Relaxed structures from a DFT study of the asymmetric 46.8° grain boundary (1 -12 8)/(14 -3 2) (Σ19) in L12 Al3Sc

They can include metastable forms and reference structures, such as a clean host or a free molecule. Learned potentials proposed many of the starting structures, and made any amorphous part.

A form of the boundary (324 Al and 108 Sc atoms), relaxed in r2SCAN:
432
Lattice="14.7345 0 0.0036 -5.6671 16.3857 0.0122 2.4521 -0.8268 31.2471" pbc="T T T"
Al 7.367 0 0
Al -2.839 10.233 0.128
Al 0.001 2.047 0.18
Al 7.369 4.079 0.309
Sc 4.522 12.256 0.261
Al 0.019 6.13 0.444
Al -2.836 14.313 0.399
Al 7.355 8.141 0.579
Sc 4.529 16.333 0.564
Al 2.852 2.019 0.739
Al 0.006 10.2 0.696
Al 7.351 12.217 0.795
Sc 10.204 4.023 0.851
Al 0.004 14.271 0.982
Al 2.869 6.09 1.06
Sc 10.191 8.117 1.134
Al 7.365 16.302 1.124
Al 5.672 1.975 1.303
Al 2.832 10.152 1.261
Al 13.039 3.994 1.435
Sc 10.185 12.183 1.36
Al 5.674 6.038 1.619
Al 2.827 14.222 1.558
Al -1.705 8.078 1.671
Sc -4.527 16.261 1.675
Al 5.647 10.085 1.845
Al 8.505 1.908 1.865
Sc 1.15 3.994 2.007
Al -1.713 12.16 1.962
Al 8.496 5.984 2.142
Al 5.64 14.195 2.106
Al -1.694 16.243 2.243
Sc 1.139 8.05 2.269
Al 11.349 1.862 2.41
Al 8.478 10.058 2.393
Al 3.988 3.954 2.647
Sc 1.123 12.103 2.573
Al 8.492 14.143 2.648
Al 11.328 5.936 2.677
Sc 1.127 16.188 2.83
Al 3.981 7.989 2.926
Al 11.304 10.061 2.944
Al 14.192 1.862 2.984
Al 3.945 12.077 3.109
Sc 6.818 3.865 3.21
Al -0.589 5.922 3.225
Al -3.426 14.091 3.192
Al 3.97 16.121 3.444
Al 2.296 1.848 3.537
Sc 6.809 7.943 3.494
Al -0.606 10.012 3.544
Al 9.663 3.804 3.635
Sc 6.775 12.03 3.56
Al -0.576 14.076 3.809
Al 2.298 5.909 3.939
Al 9.619 7.928 3.953
Sc 6.827 16.118 3.964
Al 5.112 1.765 4.148
Al 2.251 9.943 4.143
Al 9.59 11.976 4.211
Sc 12.457 3.761 4.298
Sc -2.337 7.894 4.426
Al 2.25 14.063 4.435
Al -5.1 16.129 4.432
Al 5.158 5.888 4.59
Al 7.96 1.638 4.726
Al 0.583 3.779 4.829
Al 5.125 9.941 4.781
Sc -2.333 11.985 4.804
Al 5.096 13.991 4.932
Al 7.995 5.767 5.032
Al 0.476 7.849 5.005
Sc -2.313 15.989 4.999
Al 7.973 9.954 5.233
Al 10.83 1.564 5.253
Al 0.46 11.929 5.407
Al 7.881 13.934 5.405
Al 10.785 5.751 5.469
Sc 3.456 3.827 5.607
Al 0.551 15.975 5.744
Al 10.621 9.967 5.818
Al 13.562 1.681 5.912
Sc 3.401 7.884 5.876
Sc 3.33 11.879 5.912
Al -4.083 13.872 5.94
Al -1.202 5.722 5.995
Al 6.427 3.564 6.12
Al 1.697 1.639 6.305
Al 6.33 11.84 6.318
Sc 9.322 3.491 6.359
Al -1.384 9.798 6.368
Sc 3.45 15.937 6.459
Al 6.294 8.181 6.645
Al -1.14 13.905 6.617
Al 4.409 1.407 6.817
Sc 9.154 7.75 6.755
Al 1.33 9.733 6.8
Al 6.307 15.818 6.931
Sc 9.121 15.819 7.122
Al 12.006 7.509 7.252
Al 1.569 13.867 7.299
Al 11.843 4.111 7.543
Al 5.381 5.749 7.534
Al 0.412 6.976 7.487
Sc 0.031 3.732 7.658
Al 4.82 13.477 7.744
Al 8.046 5.276 7.831
Al 2.769 5.917 7.775
Al -2.796 15.655 7.778
Sc 8.626 12.757 7.888
Al -3.143 12.332 7.95
Sc -0.323 11.715 8.23
Al 10.623 1.689 8.352
Al 7.873 2.267 8.421
Al 2.634 3.36 8.436
Al 7.981 10.018 8.427
Sc 5.109 10.569 8.504
Al 5.269 3.111 8.564
Al 2.449 11.397 8.64
Al 13.437 1.354 8.766
Sc 10.941 9.622 8.752
Al 1.447 1.016 9.031
Al -0.937 8.976 8.963
Al 4.566 7.822 9.138
Al 1.847 16.029 9.141
Al 4.77 0.413 9.216
Sc 1.88 8.459 9.259
Al 10.268 6.855 9.399
Sc 7.355 7.37 9.41
Al 7.422 15.046 9.418
Al 4.557 15.55 9.358
Sc 13.194 6.185 9.549
Al -1.564 13.973 9.648
Al 10.242 14.472 9.563
Al 1.247 5.635 9.91
Sc 9.714 4.036 10.014
Al 1.269 13.42 10.005
Al 12.58 3.462 10.231
Al 6.89 4.633 10.212
Sc 4.091 5.152 10.167
Al 6.857 12.266 10.154
Al 4.067 12.848 10.222
Al 9.733 11.713 10.274
Al -2.133 11.188 10.45
Sc 0.659 2.986 10.683
Al 0.675 10.627 10.705
Al 3.536 2.415 10.792
Al 9.149 1.308 10.887
Sc 6.381 1.885 10.897
Al 6.332 9.537 10.895
Al 3.531 10.075 10.855
Al 9.18 8.959 11.011
Sc 11.926 0.771 11.11
Al 14.755 0.218 11.224
Al 12.011 8.398 11.157
Sc -2.767 16.083 11.34
Al 0.094 7.83 11.394
Al 0.106 15.524 11.504
Al 2.95 7.315 11.593
Al 8.633 6.232 11.744
Al 5.772 6.783 11.704
Sc 2.913 14.983 11.74
Al 11.419 5.673 11.814
Al 5.758 14.418 11.783
Sc 8.585 13.854 11.881
Al -3.31 13.333 11.989
Al -0.522 5.12 12.088
Sc -0.489 12.796 12.187
Al 2.352 4.585 12.317
Al 2.364 12.219 12.396
Al 8.075 3.491 12.493
Al 5.208 4.014 12.456
Sc 5.223 11.671 12.527
Al 10.846 2.95 12.574
Al 8.041 11.124 12.585
Sc 10.874 10.586 12.711
Al 13.654 2.37 12.798
Al -1.043 10.022 12.913
Al 1.792 1.816 12.993
Al 4.633 1.259 13.123
Sc 1.791 9.47 13.091
Al 7.476 0.743 13.24
Al 4.635 8.927 13.246
Sc 7.477 8.39 13.326
Al 10.288 0.205 13.356
Al 10.306 7.839 13.427
Al 7.45 16.013 13.49
Sc 13.117 7.273 13.629
Al 10.289 15.476 13.611
Al 1.216 6.725 13.824
Al -1.622 14.926 13.766
Al 1.212 14.37 13.947
Sc 4.069 6.179 13.966
Al 6.919 5.642 14.06
Al 4.066 13.822 14.082
Sc 9.756 5.104 14.171
Al 6.908 13.278 14.188
Al 12.556 4.542 14.341
Al 9.74 12.733 14.298
Sc 0.638 3.976 14.514
Al -2.175 12.186 14.457
Al 0.654 11.627 14.641
Al 3.488 3.43 14.684
Sc 6.338 2.893 14.792
Al 3.484 11.079 14.791
Al 9.178 2.359 14.904
Al 6.341 10.539 14.899
Sc 11.999 1.803 15.049
Al 9.178 9.999 15.012
Al 14.827 1.244 15.225
Al 11.998 9.442 15.17
Sc 2.92 0.689 15.371
Al 0.087 8.887 15.356
Al 5.76 0.145 15.495
Al 2.92 8.336 15.515
Sc 8.597 -0.4 15.624
Al 5.764 7.792 15.624
Al 8.607 7.249 15.732
Al 5.767 15.44 15.752
Al 11.44 6.698 15.892
Sc 8.607 14.896 15.877
Al -3.299 14.34 16.022
Al -0.471 6.143 16.077
Al 2.349 5.586 16.236
Sc -0.472 13.782 16.198
Al 5.186 5.046 16.348
Al 2.349 13.226 16.343
Al 8.043 4.505 16.457
Sc 5.189 12.692 16.455
Al 10.873 3.958 16.606
Al 8.039 12.155 16.563
Sc 10.889 11.609 16.733
Al 13.702 3.399 16.79
Al 1.787 2.852 16.949
Al -1.029 11.043 16.906
Al 4.62 2.307 17.059
Sc 1.771 10.481 17.076
Al 7.461 1.763 17.165
Al 4.609 9.943 17.187
Al 10.315 1.215 17.3
Sc 7.458 9.406 17.281
Al 10.312 8.86 17.423
Al 13.149 0.659 17.482
Al 1.238 0.109 17.636
Sc -1.59 8.312 17.618
Al 4.077 -0.428 17.757
Al 1.222 7.746 17.82
Sc 4.05 7.195 17.922
Al 1.239 15.38 17.891
Al 6.892 6.658 18.001
Al 4.051 14.842 18.007
Al 6.894 14.326 18.124
Sc 9.736 6.115 18.156
Al 12.57 5.563 18.335
Al 9.735 13.769 18.254
Al -2.127 13.215 18.449
Sc 0.653 4.998 18.536
Sc 6.304 3.913 18.72
Al 3.486 4.461 18.663
Al 0.681 12.635 18.673
Al 6.319 11.571 18.791
Al 3.452 12.094 18.755
Al 9.163 3.366 18.851
Al 9.175 10.999 18.93
Sc 12.016 2.789 19.06
Al 12.049 10.465 19.16
Al 14.837 2.252 19.258
Sc 2.942 1.731 19.366
Al 0.109 9.912 19.434
Sc 8.614 0.602 19.507
Al 5.769 1.167 19.465
Al 5.755 8.802 19.544
Al 2.894 9.353 19.503
Al 11.421 0.061 19.744
Al 8.577 8.27 19.655
Sc 14.294 -0.499 19.907
Al 11.433 7.755 19.854
Al -3.228 15.367 20.023
Al -0.484 7.186 20.091
Sc -0.399 14.813 20.137
Al 2.347 6.625 20.236
Al 7.997 5.51 20.392
Al 5.195 6.048 20.352
Sc 5.147 13.7 20.35
Al 2.378 14.277 20.36
Al 10.852 4.957 20.543
Al 7.991 13.17 20.456
Sc 10.868 12.598 20.565
Al 13.66 4.397 20.797
Al 7.46 2.737 21.025
Al 1.794 3.872 20.973
Al 4.637 10.952 21.035
Al -1.052 12.123 21.016
Al 4.67 3.319 21.094
Sc 7.436 10.433 21.08
Al 10.258 2.165 21.242
Sc 1.813 11.549 21.233
Al 10.28 9.95 21.337
Al 13.091 1.612 21.599
Al 1.285 1.112 21.684
Sc -1.667 9.4 21.698
Al 4.105 0.539 21.83
Sc 4.172 8.215 21.837
Al 1.259 8.73 21.848
Al 6.97 0.035 21.889
Sc 9.648 7.126 21.988
Al 6.757 15.172 22.032
Al 9.68 -0.444 22.107
Al 6.961 7.763 22.11
Al 10.081 14.568 22.216
Al 12.464 6.609 22.285
Sc 0.587 5.963 22.495
Al -1.91 14.231 22.481
Al 9.078 4.188 22.607
Sc 6.419 5.016 22.744
Al 6.258 12.474 22.684
Al 3.547 5.567 22.82
Al 8.893 12.225 22.811
Al 3.654 13.318 22.826
Al 0.904 13.896 22.895
Sc 11.851 3.869 23.018
Al 14.67 3.253 23.297
Sc 2.901 2.827 23.359
Al 3.482 10.309 23.416
Al 14.323 -0.07 23.469
Al 6.707 2.107 23.503
Al 8.758 9.667 23.472
Sc 11.496 11.853 23.59
Al 6.146 9.836 23.713
Al -0.315 11.474 23.705
Al 11.115 8.608 23.76
Al 9.958 1.718 23.948
Al -0.479 8.076 23.995
Sc 2.407 -0.234 24.125
Al 5.22 -0.234 24.316
Al 10.197 5.852 24.447
Al 7.118 14.177 24.43
Sc 2.373 7.835 24.492
Al 12.667 1.68 24.631
Al 5.233 7.404 24.602
Sc 8.078 -0.352 24.789
Al 5.198 3.744 24.929
Al 12.911 5.787 24.879
Sc 2.205 12.094 24.889
Al 9.83 13.946 24.942
Al 5.1 12.021 25.127
Al 15.611 1.712 25.307
Sc 8.197 3.706 25.335
Al 12.729 9.863 25.253
Al -2.035 13.904 25.335
Al 0.906 5.617 25.429
Sc 8.126 7.701 25.371
Al 10.976 -0.391 25.503
Sc 8.071 11.758 25.64
Al 3.646 1.651 25.842
Al 11.068 3.656 25.84
Al 0.742 9.834 25.779
Al 3.554 5.631 26.015
Al 0.697 14.02 25.994
Sc 13.84 -0.404 26.248
Al 11.051 7.736 26.242
Al 3.533 9.818 26.215
Al 6.432 1.594 26.315
Sc 13.86 3.6 26.443
Al 10.944 11.806 26.418
Al 6.402 5.644 26.466
Al 3.567 13.947 26.522
Al 6.37 9.696 26.657
Al 16.627 -0.545 26.815
Al 9.277 1.521 26.812
Sc 13.865 7.691 26.821
Sc -0.93 11.823 26.95
Al 1.937 3.609 27.036
Al 9.276 5.642 27.104
Al 6.416 13.82 27.1
Sc 4.7 -0.533 27.284
Al 1.908 7.656 27.294
Al 9.229 9.676 27.308
Al 12.103 1.509 27.438
Al 1.864 11.781 27.612
Sc 4.752 3.555 27.687
Al 12.133 5.573 27.704
Al 9.231 13.737 27.71
Al 7.557 -0.536 27.803
Sc 4.718 7.642 27.753
Al 12.116 9.663 28.022
Sc 4.709 11.72 28.037
Al 14.953 1.494 28.056
Al 7.582 3.508 28.138
Al 0.223 5.524 28.303
Al 7.546 7.595 28.321
Al -2.665 13.723 28.263
Sc 10.401 -0.603 28.417
Al 3.035 1.442 28.599
Al 0.199 9.648 28.57
Al 7.54 11.631 28.601
Sc 10.405 3.482 28.674
Al 0.178 13.723 28.837
Al 3.049 5.526 28.854
Al 13.221 -0.658 29.004
Sc 10.388 7.535 28.978
Al 5.887 1.39 29.141
Al 3.031 9.601 29.105
Sc 10.378 11.591 29.24
Al 13.24 3.424 29.285
Al 5.881 5.5 29.402
Al 3.022 13.677 29.383
Sc 16.054 -0.676 29.572
Al 13.232 7.506 29.577
Al 5.853 9.547 29.628
Al 8.7 1.363 29.689
Al -1.512 11.59 29.812
Sc 1.342 3.402 29.887
Al 5.855 13.61 29.944
Al 8.695 5.432 29.986
Al 4.162 -0.717 30.124
Sc 1.336 7.468 30.113
Al 8.658 9.495 30.187
Al 11.523 1.314 30.265
Sc 1.323 11.562 30.396
Al 4.176 3.368 30.452
Al 8.675 13.566 30.508
Al 11.521 5.385 30.551
Sc 6.998 -0.748 30.684
Al 4.173 7.443 30.668
Al 14.363 1.271 30.848
Al 11.508 9.455 30.803
Al 4.159 11.506 30.938
Sc 7.005 3.329 30.987
Al 14.366 5.352 31.119
Al 11.526 13.538 31.068
Sc 6.986 7.366 31.247

A form of the boundary (315 Al and 105 Sc atoms), relaxed in r2SCAN:
420
Lattice="14.7345 0 -0.0053 -5.6671 16.3857 0.0077 2.4451 9.2766 30.3593" pbc="T T T"
Al 0 0 0
Sc 7.372 2.031 0.139
Al 4.535 10.245 0.076
Al -2.837 12.266 0.272
Al 0.026 4.078 0.394
Sc 7.367 6.124 0.416
Al 4.54 14.309 0.359
Al 0.005 8.148 0.605
Sc 7.358 10.197 0.613
Al -2.834 16.347 0.594
Al 10.203 1.991 0.689
Al -0.005 12.234 0.865
Sc 7.37 14.263 0.912
Al 2.84 4.035 0.971
Al 10.197 6.078 0.952
Al 2.832 8.099 1.176
Al 10.185 10.164 1.233
Al -0.001 16.298 1.161
Sc 13.042 1.978 1.299
Al 2.822 12.203 1.384
Al 5.67 3.986 1.46
Al -4.536 14.23 1.504
Sc -1.697 6.036 1.579
Al 5.657 8.079 1.695
Al 2.856 16.251 1.682
Sc -1.71 10.104 1.872
Al 5.66 12.156 1.897
Al 1.143 1.94 1.962
Al 8.5 3.942 1.955
Sc -1.712 14.189 2.128
Al 8.473 8.069 2.219
Al 5.684 16.238 2.24
Al 1.149 5.993 2.266
Al 1.122 10.076 2.408
Al 8.485 12.095 2.447
Sc 3.98 1.857 2.521
Al 11.304 3.917 2.513
Al 1.137 14.131 2.727
Sc 3.984 5.958 2.83
Al 11.295 8.011 2.82
Al 8.518 16.22 2.814
Al 6.833 1.81 2.925
Sc 3.954 10.05 2.879
Al -3.406 12.071 3.085
Al 6.79 5.949 3.249
Sc 3.997 14.107 3.231
Al -0.55 3.897 3.255
Al -0.585 7.934 3.44
Al -3.394 16.144 3.438
Al 6.766 9.993 3.492
Sc 9.62 1.757 3.565
Sc 9.559 5.904 3.715
Al -0.58 12.066 3.716
Al 6.803 14.128 3.693
Al 2.326 3.884 3.92
Al -0.543 16.023 4.009
Al 12.466 1.761 4.122
Al 2.29 7.939 4.103
Sc 9.575 9.985 4.084
Al 2.25 12.01 4.223
Al 5.163 3.762 4.343
Al 12.361 5.847 4.308
Sc 9.595 13.981 4.268
Al 2.34 15.941 4.523
Al 5.107 7.974 4.569
Al 7.929 3.763 4.736
Al -2.366 9.922 4.684
Al 5.056 11.95 4.692
Sc 0.613 1.807 4.905
Al -2.28 13.966 5.023
Al 7.838 7.938 5.096
Sc 0.549 5.875 5.186
Sc 0.489 9.873 5.181
Al 7.886 11.911 5.203
Al 5.057 16.041 5.165
Al 10.68 3.715 5.276
Al -2.067 17.927 5.423
Al 10.547 7.788 5.646
Al 3.426 9.899 5.624
Al 7.913 16.004 5.583
Sc 0.837 17.858 5.643
Sc 0.598 13.963 5.745
Al 3.449 6.088 5.933
Al 10.786 11.9 5.902
Sc 6.301 5.788 6.05
Al -1.495 7.72 6.087
Al -4.111 15.764 6.099
Al 3.452 13.835 6.218
Sc 6.271 13.792 6.376
Al 9.155 5.479 6.541
Sc 6.156 10.079 6.522
Al -1.253 11.858 6.584
Al 12.313 4.932 6.779
Al 2.561 3.68 6.858
Al 8.866 2.368 6.96
Al 1.805 11.484 7.024
Sc 6.198 18.087 6.951
Al 5.258 3.249 7.129
Al 14.677 3.887 7.067
Al 9.089 13.628 7.065
Al 8.876 10.22 7.154
Sc 11.616 9.688 7.507
Al 2.161 16.1 7.647
Al -0.622 16.617 7.703
Al 8.829 17.72 7.723
Sc 2.258 8.511 7.757
Al 5.103 7.895 7.875
Al -0.375 9.374 7.917
Al -3.254 17.444 7.851
Sc 8.096 7.561 8.05
Al 4.927 15.678 8.059
Al 10.963 6.943 8.239
Al 7.643 15.362 8.29
Al 1.72 5.768 8.408
Al -0.992 14.001 8.432
Sc 13.773 6.419 8.541
Al 11.002 14.75 8.488
Al 7.429 4.77 8.647
Al 1.733 13.545 8.634
Sc 4.501 5.286 8.721
Al 7.332 12.318 8.703
Al 4.586 13.002 8.651
Sc 10.355 4.166 8.851
Al 10.328 11.917 8.901
Al 13.138 3.587 9.191
Al 4.066 10.218 9.33
Al -1.56 11.389 9.285
Sc 1.191 18.372 9.341
Sc 1.246 3.101 9.455
Al 6.854 9.664 9.477
Al 1.258 10.801 9.506
Al 4.059 17.814 9.504
Al -1.628 18.961 9.491
Al 9.767 9.135 9.715
Al 12.572 8.588 9.979
Sc 6.866 17.316 9.957
Al 0.699 8.037 10.122
Al 9.749 16.747 10.064
Al 3.484 7.486 10.176
Al 0.634 15.652 10.175
Sc -2.134 16.225 10.179
Al 6.33 6.895 10.299
Al 9.169 6.347 10.439
Sc 3.405 15.126 10.4
Al 6.223 14.551 10.481
Sc 9.098 14.019 10.573
Al 11.987 5.788 10.674
Al 11.995 13.48 10.778
Al 14.837 5.266 10.867
Al 5.786 4.176 11.042
Al 2.925 4.728 10.993
Al 2.929 12.373 11.04
Sc 0.09 12.942 11.013
Al 8.574 3.623 11.112
Sc 5.737 11.805 11.139
Al 8.561 11.271 11.216
Sc 11.392 10.753 11.448
Al 5.699 19.456 11.369
Al 8.569 18.915 11.592
Al -0.474 10.182 11.661
Al -3.31 18.341 11.738
Al 5.201 9.07 11.824
Sc 2.391 9.629 11.795
Al -0.443 17.822 11.788
Al 2.333 17.286 11.877
Sc 8.026 8.533 11.972
Al 5.138 16.701 12.082
Al 10.844 7.973 12.181
Al 8.005 16.142 12.258
Sc 13.688 7.431 12.352
Al 10.848 15.589 12.39
Al 1.796 6.887 12.518
Al -1.034 15.078 12.522
Sc 4.633 6.341 12.602
Al 1.778 14.54 12.649
Al 7.456 5.787 12.718
Al 4.605 13.963 12.765
Sc 10.262 5.222 12.906
Al 7.432 13.417 12.869
Al 10.256 12.875 13.017
Al 13.098 4.677 13.085
Sc 1.226 4.131 13.235
Al -1.63 12.33 13.209
Al -1.59 19.972 13.344
Al 1.231 11.781 13.357
Al 4.071 11.232 13.457
Sc 1.241 19.431 13.465
Al 6.888 10.677 13.566
Al 4.036 18.869 13.626
Al 9.703 10.134 13.718
Sc 6.852 18.308 13.784
Al 12.54 9.587 13.89
Al 9.709 17.757 13.944
Al 0.656 9.043 14.043
Sc -2.17 17.221 14.076
Al 3.512 8.495 14.169
Al 0.665 16.69 14.208
Al 6.331 7.946 14.288
Sc 3.478 16.128 14.348
Al 9.145 7.39 14.443
Al 6.3 15.571 14.493
Al 11.964 6.837 14.606
Sc 9.133 15.014 14.628
Al 14.81 6.297 14.75
Al 11.982 14.477 14.761
Al 2.939 5.752 14.889
Sc 0.094 13.941 14.911
Al 5.766 5.196 15.023
Al 2.925 13.394 15.062
Al 8.584 4.644 15.179
Sc 5.751 12.836 15.179
Al 8.577 12.279 15.295
Al 5.735 20.477 15.334
Sc 11.408 11.732 15.446
Al 8.563 19.921 15.468
Al -0.48 11.196 15.596
Al -3.309 19.376 15.607
Sc 2.369 10.658 15.729
Al -0.462 18.836 15.751
Al 5.201 10.102 15.864
Al 2.356 18.283 15.914
Sc 8.023 9.545 16.009
Al 10.837 8.983 16.149
Al 5.17 17.726 16.069
Al 7.99 17.178 16.188
Sc 13.672 8.452 16.281
Al 10.845 16.629 16.314
Al 1.793 7.916 16.413
Al -1.038 16.086 16.467
Sc 4.65 7.365 16.573
Al 1.799 15.539 16.639
Al 7.465 6.804 16.731
Al 4.614 14.996 16.791
Sc 10.261 6.241 16.892
Al 7.43 14.441 16.9
Al 13.091 5.7 17.013
Al 10.271 13.892 17
Al 13.131 13.343 17.148
Sc 10.275 21.542 17.122
Al 1.246 12.798 17.34
Al -1.597 20.996 17.272
Al 4.069 12.256 17.488
Sc 1.239 20.45 17.451
Al 6.896 11.709 17.592
Al 4.045 19.886 17.639
Al 9.723 11.133 17.708
Al 12.536 10.595 17.835
Al 9.705 18.786 17.839
Sc 6.869 19.332 17.755
Al 0.653 10.084 17.967
Sc -2.186 18.241 18.005
Al 3.497 9.531 18.099
Al 0.657 17.7 18.176
Al 6.364 8.972 18.275
Sc 3.476 17.14 18.385
Al 9.168 8.387 18.48
Al 6.3 16.603 18.533
Al 14.811 7.332 18.619
Al 11.944 7.85 18.569
Sc 9.11 16.044 18.562
Al 11.975 15.491 18.696
Al 2.933 6.758 18.765
Sc 0.11 14.92 18.909
Al 5.803 6.216 18.988
Al 2.941 14.401 19.141
Sc 5.764 13.868 19.218
Al 2.927 22.05 19.245
Sc 11.412 12.73 19.344
Al 8.573 13.299 19.317
Al 5.715 21.497 19.315
Al 8.576 20.945 19.364
Al -3.336 20.407 19.49
Al -0.494 12.193 19.579
Al -0.485 19.885 19.683
Sc 2.403 11.654 19.784
Al 5.279 11.122 19.876
Al 2.332 19.326 19.918
Sc 8.096 10.547 19.957
Al 5.171 18.778 20.058
Sc 13.636 9.448 20.178
Al 10.867 10.021 20.182
Al 10.803 17.636 20.235
Al 8.018 18.187 20.181
Al 1.753 8.926 20.293
Sc 4.636 8.357 20.4
Al -1.071 17.085 20.378
Al 1.735 16.537 20.642
Al 13.13 6.711 20.866
Al 7.442 7.859 20.853
Al 10.243 14.872 20.851
Al 4.647 16.009 20.88
Sc 10.256 22.571 20.902
Sc 10.311 7.301 21.016
Al 7.435 15.455 21.027
Al 13.061 14.284 21.072
Al -1.637 22.086 21.166
Al 1.174 13.755 21.456
Sc 1.146 21.507 21.506
Sc 7 20.387 21.636
Al 9.769 12.127 21.723
Al 6.916 12.67 21.707
Al 4.169 13.355 21.654
Al 4.072 20.903 21.71
Sc -2.271 19.254 21.816
Al 0.499 10.923 21.869
Al 12.493 11.671 21.925
Al 9.782 19.905 21.949
Al 3.858 10.311 22.067
Al 0.539 18.73 22.118
Al 6.575 9.995 22.298
Sc 3.406 18.112 22.307
Al 11.876 16.298 22.44
Al 14.755 8.229 22.506
Al 6.398 17.778 22.482
Al 2.672 7.953 22.634
Sc 9.243 17.162 22.6
Al 12.123 9.056 22.654
Al 9.34 9.573 22.71
Sc -0.115 15.985 22.85
Al 2.626 15.453 23.203
Al 6.243 22.424 23.228
Al 2.413 12.045 23.292
Al 9.696 14.189 23.333
Al -3.175 21.786 23.29
Sc 5.303 7.586 23.406
Al 2.636 23.305 23.397
Al 8.941 21.993 23.499
Al -0.811 20.741 23.578
Al 12.755 13.815 23.773
Sc 5.345 15.593 23.835
Al 2.346 20.194 23.816
Sc 5.23 11.881 23.981
Al 8.05 11.838 24.139
Al 15.613 9.909 24.258
Al 12.997 17.953 24.27
Sc 5.201 19.885 24.307
Al 8.053 19.585 24.424
Al 0.716 13.773 24.455
Sc 10.904 11.71 24.612
Sc 10.665 7.815 24.714
Al 8.075 15.773 24.733
Al 0.955 17.885 24.711
Al 3.588 9.669 24.774
Al 13.568 7.746 24.934
Al 0.821 21.958 25.081
Al 6.445 9.631 25.192
Al 3.615 13.761 25.154
Sc 11.013 15.799 25.176
Sc 10.952 19.798 25.171
Al 13.782 11.707 25.334
Al 3.663 17.735 25.261
Sc 10.889 23.866 25.452
Al 3.572 21.91 25.621
Al 6.446 13.723 25.665
Al 13.867 15.751 25.673
Al 9.162 9.732 25.834
Al 6.394 17.699 25.788
Al -0.86 19.825 26.049
Al 6.338 21.911 26.014
Sc 1.907 11.692 26.089
Al 9.252 13.663 26.134
Al -0.964 23.911 26.235
Al 12.045 9.65 26.348
Sc 1.927 15.688 26.273
Al 9.211 17.734 26.254
Al 9.176 21.789 26.437
Al 12.081 13.606 26.641
Sc 1.943 19.769 26.642
Al 4.699 11.545 26.664
Sc 1.881 23.916 26.792
Al 14.896 9.529 26.919
Al 4.736 15.68 26.865
Al 12.087 17.739 26.917
Sc 7.504 11.566 27.126
Al 4.712 19.724 27.108
Al 12.051 21.775 27.102
Al 14.907 13.602 27.272
Al 4.669 23.863 27.432
Al 2.984 9.453 27.543
Sc 7.548 15.622 27.478
Al 0.206 17.662 27.537
Sc 7.517 19.715 27.527
Al 10.365 11.542 27.63
Al 0.198 21.756 27.844
Sc 7.522 23.816 27.836
Al 3.017 13.578 27.91
Al 10.379 15.597 27.949
Al 5.817 9.435 28.117
Al 3.029 17.604 28.138
Al 10.353 19.68 28.091
Sc 13.213 11.484 28.229
Al 3.001 21.731 28.402
Al 10.359 23.733 28.395
Al 5.841 13.517 28.46
Sc 13.212 15.568 28.485
Al 8.646 9.422 28.675
Al 5.845 17.594 28.662
Sc 13.198 19.637 28.778
Al 16.037 11.443 28.853
Al 5.831 21.686 28.897
Al 8.679 13.47 28.973
Al 1.317 15.509 29.124
Sc -1.54 23.695 29.058
Al 11.503 9.375 29.196
Al 8.67 17.573 29.181
Sc 4.131 11.41 29.445
Al 1.305 19.594 29.405
Al 8.662 21.638 29.386
Al 11.507 13.439 29.492
Sc 4.144 15.476 29.744
Al 1.298 23.682 29.668
Al 14.335 9.326 29.763
Al 11.496 17.524 29.752
Sc 4.135 19.549 29.941
Al 6.962 11.364 29.998
Al 11.476 21.595 29.963
Al 14.338 13.407 30.085
Sc 4.129 23.642 30.218
Al 6.966 15.428 30.281
Al -0.388 17.469 30.359
